Relaxed structures from a DFT study of CH3CHCHC adsorbed on Ru(0001)

They can include metastable forms and reference structures, such as a clean host or a free molecule. Learned potentials proposed many of the starting structures, and made any amorphous part.

A slab (C4H5Ru64), relaxed in rev-vdW-DF2 with the first 32 atoms held:
73
Lattice="10.8425 0 0 -5.4212 9.3898 0 0 0 25" pbc="T T F"
Ru 0 1.565 6
Ru 2.711 1.565 6
Ru 5.421 1.565 6
Ru 8.132 1.565 6
Ru -1.355 3.912 6
Ru 1.355 3.912 6
Ru 4.066 3.912 6
Ru 6.777 3.912 6
Ru -2.711 6.26 6
Ru 0 6.26 6
Ru 2.711 6.26 6
Ru 5.421 6.26 6
Ru -4.066 8.607 6
Ru -1.355 8.607 6
Ru 1.355 8.607 6
Ru 4.066 8.607 6
Ru 1.355 0.783 8.138
Ru 4.066 0.783 8.138
Ru 6.777 0.783 8.138
Ru 9.487 0.783 8.138
Ru 0 3.13 8.138
Ru 2.711 3.13 8.138
Ru 5.421 3.13 8.138
Ru 8.132 3.13 8.138
Ru -1.355 5.477 8.138
Ru 1.355 5.477 8.138
Ru 4.066 5.477 8.138
Ru 6.777 5.477 8.138
Ru -2.711 7.825 8.138
Ru 0 7.825 8.138
Ru 2.711 7.825 8.138
Ru 5.421 7.825 8.138
Ru -1.352 3.9 10.234
Ru 2.72 6.254 10.25
Ru -0.008 1.549 10.269
Ru 2.713 1.56 10.269
Ru 5.428 1.562 10.269
Ru 8.135 1.574 10.28
Ru 1.357 3.925 10.274
Ru 4.074 3.912 10.268
Ru 6.794 3.901 10.278
Ru -2.718 6.255 10.263
Ru 0.025 6.257 10.273
Ru 5.417 6.259 10.272
Ru -4.056 8.6 10.267
Ru -1.353 8.607 10.274
Ru 1.366 8.603 10.272
Ru 4.07 8.592 10.276
Ru 9.479 0.725 12.332
Ru 1.349 0.772 12.335
Ru 4.064 0.793 12.331
Ru 6.785 0.797 12.341
Ru 2.702 3.119 12.33
Ru 5.452 3.127 12.34
Ru -1.349 5.535 12.33
Ru 4.057 5.459 12.329
Ru 6.732 5.493 12.33
Ru -2.72 7.822 12.328
Ru 2.713 7.819 12.327
Ru 5.436 7.825 12.331
Ru 0.002 7.86 12.333
Ru 0.085 3.062 12.37
Ru 8.084 3.11 12.446
Ru 1.338 5.488 12.445
C -1.287 3.865 13.594
C -0.908 4.967 14.417
C 0.524 5.371 14.514
H 1.175 4.548 14.859
H 0.187 7.502 14.87
H -1.623 5.394 15.135
C 0.748 6.646 15.303
H 1.809 6.929 15.335
H 0.388 6.532 16.345

A slab (C4H5Ru64), relaxed in rev-vdW-DF2 with the first 32 atoms held:
73
Lattice="10.8425 0 0 -5.4212 9.3898 0 0 0 25" pbc="T T F"
Ru 0 1.565 6
Ru 2.711 1.565 6
Ru 5.421 1.565 6
Ru 8.132 1.565 6
Ru -1.355 3.912 6
Ru 1.355 3.912 6
Ru 4.066 3.912 6
Ru 6.777 3.912 6
Ru -2.711 6.26 6
Ru 0 6.26 6
Ru 2.711 6.26 6
Ru 5.421 6.26 6
Ru -4.066 8.607 6
Ru -1.355 8.607 6
Ru 1.355 8.607 6
Ru 4.066 8.607 6
Ru 1.355 0.783 8.138
Ru 4.066 0.783 8.138
Ru 6.777 0.783 8.138
Ru 9.487 0.783 8.138
Ru 0 3.13 8.138
Ru 2.711 3.13 8.138
Ru 5.421 3.13 8.138
Ru 8.132 3.13 8.138
Ru -1.355 5.477 8.138
Ru 1.355 5.477 8.138
Ru 4.066 5.477 8.138
Ru 6.777 5.477 8.138
Ru -2.711 7.825 8.138
Ru 0 7.825 8.138
Ru 2.711 7.825 8.138
Ru 5.421 7.825 8.138
Ru 1.362 3.912 10.247
Ru 0.008 1.57 10.275
Ru 2.723 1.565 10.27
Ru 5.426 1.563 10.264
Ru 8.143 1.563 10.268
Ru -1.348 3.908 10.268
Ru 4.064 3.909 10.284
Ru 6.781 3.906 10.271
Ru -2.716 6.267 10.27
Ru 0.012 6.251 10.273
Ru 2.711 6.254 10.264
Ru 5.433 6.261 10.273
Ru -4.063 8.596 10.275
Ru -1.348 8.605 10.271
Ru 1.364 8.601 10.265
Ru 4.072 8.605 10.265
Ru 1.366 0.745 12.342
Ru 4.092 0.757 12.329
Ru 6.789 0.779 12.322
Ru 9.496 0.8 12.335
Ru 5.446 3.138 12.329
Ru 8.138 3.129 12.336
Ru -1.39 5.501 12.327
Ru 4.11 5.498 12.328
Ru 6.77 5.469 12.331
Ru -2.704 7.819 12.329
Ru 0.01 7.814 12.332
Ru 2.701 7.805 12.335
Ru 5.416 7.827 12.33
Ru -0.101 3.087 12.39
Ru 1.349 5.58 12.405
Ru 2.774 3.09 12.463
C 1.216 3.986 13.595
H 1.547 1.418 14.408
C 2.451 2.073 14.496
C 2.166 3.472 14.53
H 3.956 0.548 14.899
H 2.77 4.141 15.153
C 3.557 1.483 15.332
H 4.393 2.188 15.445
H 3.171 1.223 16.334

A slab (C4H5Ru64), relaxed in rev-vdW-DF2 with the first 32 atoms held:
73
Lattice="10.8425 0 0 -5.4212 9.3898 0 0 0 25" pbc="T T F"
Ru 0 1.565 6
Ru 2.711 1.565 6
Ru 5.421 1.565 6
Ru 8.132 1.565 6
Ru -1.355 3.912 6
Ru 1.355 3.912 6
Ru 4.066 3.912 6
Ru 6.777 3.912 6
Ru -2.711 6.26 6
Ru 0 6.26 6
Ru 2.711 6.26 6
Ru 5.421 6.26 6
Ru -4.066 8.607 6
Ru -1.355 8.607 6
Ru 1.355 8.607 6
Ru 4.066 8.607 6
Ru 1.355 0.783 8.138
Ru 4.066 0.783 8.138
Ru 6.777 0.783 8.138
Ru 9.487 0.783 8.138
Ru 0 3.13 8.138
Ru 2.711 3.13 8.138
Ru 5.421 3.13 8.138
Ru 8.132 3.13 8.138
Ru -1.355 5.477 8.138
Ru 1.355 5.477 8.138
Ru 4.066 5.477 8.138
Ru 6.777 5.477 8.138
Ru -2.711 7.825 8.138
Ru 0 7.825 8.138
Ru 2.711 7.825 8.138
Ru 5.421 7.825 8.138
Ru 2.717 1.558 10.246
Ru 0.014 1.557 10.264
Ru 5.416 1.557 10.278
Ru 8.138 1.561 10.264
Ru -1.358 3.909 10.273
Ru 1.372 3.903 10.284
Ru 4.061 3.914 10.268
Ru 6.794 3.911 10.271
Ru -2.706 6.241 10.271
Ru 0.01 6.254 10.272
Ru 2.717 6.252 10.265
Ru 5.423 6.253 10.271
Ru -4.056 8.609 10.271
Ru -1.352 8.607 10.274
Ru 1.357 8.609 10.267
Ru 4.072 8.607 10.263
Ru 6.766 0.765 12.328
Ru 9.507 0.786 12.334
Ru 5.459 3.149 12.342
Ru 8.149 3.113 12.326
Ru -0.031 3.157 12.321
Ru -1.347 5.469 12.331
Ru 1.339 5.5 12.331
Ru 4.068 5.512 12.326
Ru 6.787 5.487 12.322
Ru -2.712 7.775 12.327
Ru -0.003 7.835 12.335
Ru 2.711 7.831 12.323
Ru 5.424 7.827 12.331
Ru 1.274 0.71 12.394
Ru 4.137 0.726 12.404
Ru 2.709 3.221 12.497
C 2.706 1.401 13.613
H 5.351 2.612 14.29
C 2.438 2.469 14.528
C 3.36 3.553 14.668
C 4.829 3.374 14.949
H 5.375 4.325 14.945
H 1.443 2.549 14.981
H 2.935 4.444 15.145
H 4.976 2.903 15.941

A slab (C4H5Ru64), relaxed in rev-vdW-DF2 with the first 32 atoms held:
73
Lattice="10.8425 0 0 -5.4212 9.3898 0 0 0 25" pbc="T T F"
Ru 0 1.565 6
Ru 2.711 1.565 6
Ru 5.421 1.565 6
Ru 8.132 1.565 6
Ru -1.355 3.912 6
Ru 1.355 3.912 6
Ru 4.066 3.912 6
Ru 6.777 3.912 6
Ru -2.711 6.26 6
Ru 0 6.26 6
Ru 2.711 6.26 6
Ru 5.421 6.26 6
Ru -4.066 8.607 6
Ru -1.355 8.607 6
Ru 1.355 8.607 6
Ru 4.066 8.607 6
Ru 1.355 0.783 8.138
Ru 4.066 0.783 8.138
Ru 6.777 0.783 8.138
Ru 9.487 0.783 8.138
Ru 0 3.13 8.138
Ru 2.711 3.13 8.138
Ru 5.421 3.13 8.138
Ru 8.132 3.13 8.138
Ru -1.355 5.477 8.138
Ru 1.355 5.477 8.138
Ru 4.066 5.477 8.138
Ru 6.777 5.477 8.138
Ru -2.711 7.825 8.138
Ru 0 7.825 8.138
Ru 2.711 7.825 8.138
Ru 5.421 7.825 8.138
Ru -2.707 6.255 10.248
Ru 8.135 1.547 10.271
Ru 0.011 1.557 10.271
Ru 2.714 1.559 10.265
Ru 5.427 1.56 10.27
Ru -1.354 3.906 10.269
Ru 1.358 3.912 10.267
Ru 4.072 3.912 10.263
Ru 6.785 3.916 10.274
Ru -0.003 6.258 10.278
Ru 2.718 6.255 10.268
Ru 5.435 6.251 10.266
Ru -4.055 8.597 10.28
Ru -1.356 8.61 10.264
Ru 1.369 8.602 10.275
Ru 4.063 8.604 10.272
Ru 1.342 0.791 12.331
Ru 4.078 0.818 12.33
Ru 6.787 0.782 12.328
Ru 9.498 0.776 12.331
Ru 0 3.131 12.334
Ru 2.71 3.138 12.322
Ru 5.426 3.138 12.33
Ru 8.13 3.079 12.327
Ru 1.338 5.471 12.333
Ru 4.091 5.476 12.335
Ru 2.714 7.808 12.33
Ru 5.391 7.849 12.325
Ru 0.027 7.851 12.343
Ru -1.268 5.406 12.387
Ru 6.695 5.415 12.407
Ru -2.706 7.9 12.468
C -2.698 6.098 13.595
H -0.627 7.664 14.4
C -2.719 7.179 14.53
C -1.647 8.123 14.487
H 4.356 0.794 14.9
H -3.595 7.37 15.161
C -1.684 9.374 15.327
H 2.711 0.363 15.437
H -1.271 9.164 16.331

A slab (C4H5Ru64), relaxed in rev-vdW-DF2 with the first 32 atoms held:
73
Lattice="10.8425 0 0 -5.4212 9.3898 0 0 0 25" pbc="T T F"
Ru 0 1.565 6
Ru 2.711 1.565 6
Ru 5.421 1.565 6
Ru 8.132 1.565 6
Ru -1.355 3.912 6
Ru 1.355 3.912 6
Ru 4.066 3.912 6
Ru 6.777 3.912 6
Ru -2.711 6.26 6
Ru 0 6.26 6
Ru 2.711 6.26 6
Ru 5.421 6.26 6
Ru -4.066 8.607 6
Ru -1.355 8.607 6
Ru 1.355 8.607 6
Ru 4.066 8.607 6
Ru 1.355 0.783 8.138
Ru 4.066 0.783 8.138
Ru 6.777 0.783 8.138
Ru 9.487 0.783 8.138
Ru 0 3.13 8.138
Ru 2.711 3.13 8.138
Ru 5.421 3.13 8.138
Ru 8.132 3.13 8.138
Ru -1.355 5.477 8.138
Ru 1.355 5.477 8.138
Ru 4.066 5.477 8.138
Ru 6.777 5.477 8.138
Ru -2.711 7.825 8.138
Ru 0 7.825 8.138
Ru 2.711 7.825 8.138
Ru 5.421 7.825 8.138
Ru 5.424 1.552 10.237
Ru -1.345 3.907 10.248
Ru 0.008 1.564 10.27
Ru 2.729 1.553 10.278
Ru 8.134 1.577 10.275
Ru 1.352 3.911 10.272
Ru 4.056 3.909 10.259
Ru 6.8 3.909 10.273
Ru 0.004 6.245 10.275
Ru -2.7 6.255 10.272
Ru 2.721 6.254 10.267
Ru 5.424 6.259 10.271
Ru -4.059 8.604 10.269
Ru -1.352 8.616 10.28
Ru 1.346 8.592 10.269
Ru 4.068 8.603 10.27
Ru 1.389 0.78 12.339
Ru 9.481 0.77 12.33
Ru -0.005 3.115 12.329
Ru 2.665 3.145 12.331
Ru 5.43 3.186 12.33
Ru -1.361 5.467 12.33
Ru 1.368 5.478 12.33
Ru 4.06 5.476 12.328
Ru 6.779 5.515 12.326
Ru -2.704 7.834 12.343
Ru -0.009 7.765 12.332
Ru 2.704 7.813 12.333
Ru 5.422 7.831 12.332
Ru 6.858 0.714 12.371
Ru 4.021 0.764 12.45
Ru 8.108 3.135 12.443
C 5.489 1.521 13.599
C 5.893 2.626 14.407
C 7.353 2.976 14.51
H 7.441 4.006 14.898
H 8.14 0.992 15.016
H 5.191 3.055 15.137
C 8.204 2.037 15.364
H 9.262 2.335 15.357
H 7.85 2.058 16.412
